Relaxed crystal structures

Hf3Zr2Al2Si2 (P21/c), relaxed in r2SCAN:
{"group": "P2_1/c", "cell": {"a": 7.302, "b": 7.138, "c": 6.966, "beta": 109.7}, "sites": [["Hf", "2a", 0, 0, 0], ["Hf", "4e", 0.2399, 0.1848, 0.7562], ["Zr", "4e", 0.2953, 0.6682, 0.9292], ["Si", "4e", 0.0169, 0.6242, 0.1304], ["Al", "4e", 0.4306, 0.0319, 0.1495]]}

Hf6Zr3N (P63/mcm), relaxed in r2SCAN:
{"group": "P6_3/mcm", "cell": {"a": 5.59, "c": 15.361}, "sites": [["Hf", "12k", 0.3273, 0, 0.0829], ["Zr", "6g", 0.6658, 0, 0.25], ["N", "2b", 0, 0, 0]]}
